Relaxed structures from a DFT study of an adlayer of Cp on Pt(111)

They can include metastable forms and reference structures, such as a clean host or a free molecule. Learned potentials proposed many of the starting structures, and made any amorphous part.

A slab (C25H25Pt76), relaxed in rev-vdW-DF2 with the first 38 atoms held:
126
Lattice="12.1874 0 0 -6.0937 10.5546 0 0 0 25" pbc="T T F"
Pt 0 0 6
Pt 4.811 0.555 6
Pt 9.622 1.111 6
Pt 2.245 1.667 6
Pt 7.056 2.222 6
Pt -0.321 2.777 6
Pt 4.49 3.333 6
Pt 9.301 3.889 6
Pt 1.924 4.444 6
Pt 6.735 5 6
Pt -0.641 5.555 6
Pt 4.169 6.111 6
Pt -3.207 6.666 6
Pt 1.604 7.222 6
Pt 6.414 7.777 6
Pt -0.962 8.333 6
Pt 3.849 8.888 6
Pt -3.528 9.444 6
Pt 1.283 9.999 6
Pt 3.207 0.37 8.283
Pt 8.018 0.926 8.283
Pt 0.641 1.481 8.283
Pt 5.452 2.037 8.283
Pt 10.263 2.592 8.283
Pt 2.886 3.148 8.283
Pt 7.697 3.703 8.283
Pt 0.321 4.259 8.283
Pt 5.132 4.814 8.283
Pt -2.245 5.37 8.283
Pt 2.566 5.925 8.283
Pt 7.377 6.481 8.283
Pt 0 7.036 8.283
Pt 4.811 7.592 8.283
Pt -2.566 8.147 8.283
Pt 2.245 8.703 8.283
Pt -5.132 9.258 8.283
Pt -0.321 9.814 8.283
Pt 4.49 10.369 8.283
Pt 1.604 0.219 10.526
Pt 3.814 1.856 10.536
Pt 3.56 4.669 10.521
Pt -1.614 6.831 10.548
Pt 3.245 7.416 10.514
Pt -1.918 9.584 10.542
Pt 2.864 10.191 10.537
Pt 6.414 0.75 10.569
Pt 11.199 1.33 10.554
Pt 8.641 2.409 10.553
Pt 1.294 2.973 10.627
Pt 6.106 3.508 10.57
Pt -1.258 4.088 10.566
Pt 8.264 5.203 10.573
Pt 0.953 5.718 10.577
Pt -4.196 7.938 10.588
Pt 0.612 8.546 10.582
Pt 5.516 9.115 10.591
Pt 5.775 6.344 10.652
Pt 9.296 3.935 12.722
Pt 1.675 7.28 12.715
Pt 3.898 8.986 12.749
Pt -3.54 9.476 12.741
Pt 4.756 0.54 12.76
Pt 4.491 3.264 12.762
Pt 0.022 0.155 12.894
Pt 9.653 1.137 12.873
Pt 2.08 4.483 12.887
Pt -0.541 5.546 12.939
Pt 4.264 6.339 12.931
Pt -3.281 6.645 12.874
Pt 2.299 1.656 13.028
Pt 7.087 2.261 12.972
Pt -0.294 2.875 12.954
Pt -0.986 8.316 12.99
Pt 1.254 10.007 12.951
Pt 6.641 4.973 13.067
Pt 6.498 7.952 13.225
C 0.275 0.963 14.802
C 4.285 3.761 14.751
C 3.035 4.61 14.782
C -2.576 6.577 14.843
C 8.992 0.915 14.877
C 5.485 4.657 14.9
C -1.52 5.537 14.903
C 3.504 5.99 14.944
C 6.746 0.145 15.001
C 6.724 1.612 15.016
C 8.075 2.075 14.978
C -0.3 2.336 15.03
C 4.922 5.995 15.026
C -0.234 6.166 14.984
C -0.446 7.623 15.023
C -1.857 7.875 14.981
C 2.016 10.266 14.951
C 1.74 1.154 15.09
H -4.924 9.333 15.126
H -1.733 4.528 15.248
H 4.498 9.405 15.171
H 2.352 0.272 15.313
H -1.359 2.423 15.281
H 4.238 2.842 15.341
H 8.4 3.059 15.319
H 2.877 6.806 15.306
H 11.976 0.211 15.445
H 2.235 4.278 15.442
H 0.663 5.707 15.394
H -3.473 6.388 15.434
H 5.507 6.789 15.44
C 6.575 8.523 15.391
H -2.343 8.771 15.37
H 2.375 9.316 15.35
H -0.194 10.132 15.378
H 9.873 0.897 15.527
H 5.895 2.154 15.456
H 0.302 8.274 15.466
H 6.284 4.373 15.598
C 5.208 8.912 15.831
C 0.604 2.945 16.005
C 1.771 2.244 16.063
H 0.355 3.821 16.607
C 7.101 7.78 16.562
H 2.614 2.465 16.718
H -4.055 7.477 16.706
C 4.964 8.432 17.087
C 6.157 7.758 17.553
H 4.033 8.529 17.646
H 6.298 7.35 18.554
